Relaxed structures: Im-3m Na(111) on Fm-3m Ag(111)

1 cell of Na(111) on 4 of Ag(111), with [01-1] along [10-1]; the film is strained by −2.4% and −2.4% in the plane and +1.8% along its normal. The learned potential PET-MAD placed the film on the substrate, for up to three pairs of terminations. DFT then relaxed up to 6 Å on each side of the interface, with the rest of the substrate held and the rest of the film rigid, and the same atoms of each slab alone.

The interface (Ag20Na10), relaxed in r2SCAN+rVV10:
30
Lattice="5.7737 0 0 -2.8869 5.0002 0 0 0 35.84" pbc="T T F"
Ag 0.001 1.666 6.963
Ag 2.888 1.666 6.963
Ag -1.442 4.166 6.963
Ag 1.445 4.166 6.963
Ag 1.445 2.496 9.322
Ag 4.332 2.496 9.322
Ag 0.001 4.996 9.322
Ag 2.888 4.996 9.322
Ag 1.443 0.833 11.671
Ag 4.33 0.833 11.671
Ag 0 3.334 11.671
Ag 2.887 3.334 11.671
Ag 0.016 1.642 14.016
Ag 2.903 1.66 13.984
Ag -1.441 4.168 14.015
Ag 1.474 4.168 14.017
Ag -1.423 2.503 16.326
Ag 1.45 2.5 16.323
Ag 0.011 4.99 16.328
Ag -2.878 4.998 16.636
Na 2.923 1.668 18.701
Na 0.037 3.335 18.876
Na 0.041 0.01 20.087
Na 2.945 1.695 21.943
Na 0.061 3.363 22.695
Na 0.063 0.034 24.093
Na 2.949 1.7 25.368
Na 0.062 3.365 26.655
Na 0.06 0.035 27.649
Na 2.955 1.707 28.931

The strained slab of Im-3m Na(111) alone (Na10), relaxed in r2SCAN+rVV10:
10
Lattice="5.7737 0 0 -2.8869 5.0002 0 0 0 24" pbc="T T F"
Na 2.932 1.69 6.584
Na 0.041 3.362 7.931
Na 0.034 0.033 8.884
Na 2.928 1.71 10.193
Na 0.051 3.361 11.509
Na 0.074 0.037 12.577
Na 2.96 1.704 13.852
Na 0.073 3.369 15.139
Na 0.071 0.039 16.133
Na 2.966 1.711 17.416
